Relaxed crystal structures

Rb2LiAlAs2 (P-4m2), relaxed in HSE06+D3:
{"group": "P-4m2", "cell": {"a": 4.268, "c": 7.878}, "sites": [["Rb", "2g", 0, 0.5, 0.6411], ["Li", "1b", 0.5, 0.5, 0], ["Al", "1a", 0, 0, 0], ["As", "2g", 0, 0.5, 0.1779]]}

RbKLiAlAs2 (Pbcm), relaxed in HSE06+D3:
{"group": "Pbcm", "cell": {"a": 14.969, "b": 6.193, "c": 6.164}, "sites": [["Rb", "4d", 0.0751, 0.4772, 0.25], ["K", "4d", 0.4271, 0.0229, 0.25], ["Li", "4c", 0.2565, 0.25, 0], ["Al", "4c", 0.7433, 0.25, 0], ["As", "4d", 0.1661, 0.9768, 0.25], ["As", "4d", 0.3475, 0.5232, 0.25]]}

RbNaLiAlAs2 (Pbcm), relaxed in HSE06+D3:
{"group": "Pbcm", "cell": {"a": 14.425, "b": 6.014, "c": 6.047}, "sites": [["Rb", "4d", 0.078, 0.4792, 0.25], ["Na", "4d", 0.4322, 0.022, 0.25], ["Li", "4c", 0.2716, 0.25, 0], ["Al", "4c", 0.7284, 0.25, 0], ["As", "4d", 0.1752, 0.9802, 0.25], ["As", "4d", 0.3685, 0.5205, 0.25]]}

RbKLiAlAs2 (C2/m), relaxed in HSE06+D3:
{"group": "I2/m", "cell": {"a": 6.196, "b": 6.165, "c": 14.994, "beta": 89.91}, "sites": [["Rb", "4i", 0.2244, 0, 0.1798], ["K", "4i", 0.2704, 0, 0.6715], ["Li", "4g", 0, 0.2478, 0], ["Al", "4h", 0.5, 0.2485, 0], ["As", "4i", 0.2283, 0, 0.4114], ["As", "4i", 0.2746, 0, 0.9076]]}

RbKLiAlAs2 (Cmce), relaxed in HSE06+D3:
{"group": "Cmce", "cell": {"a": 12.168, "b": 15.256, "c": 6.118}, "sites": [["Rb", "8f", 0, 0.8197, 0.284], ["K", "8e", 0.25, 0.1743, 0.25], ["Li", "8d", 0.3813, 0, 0], ["Al", "8d", 0.1296, 0, 0], ["As", "8f", 0, 0.0909, 0.2164], ["As", "8e", 0.25, 0.9093, 0.25]]}
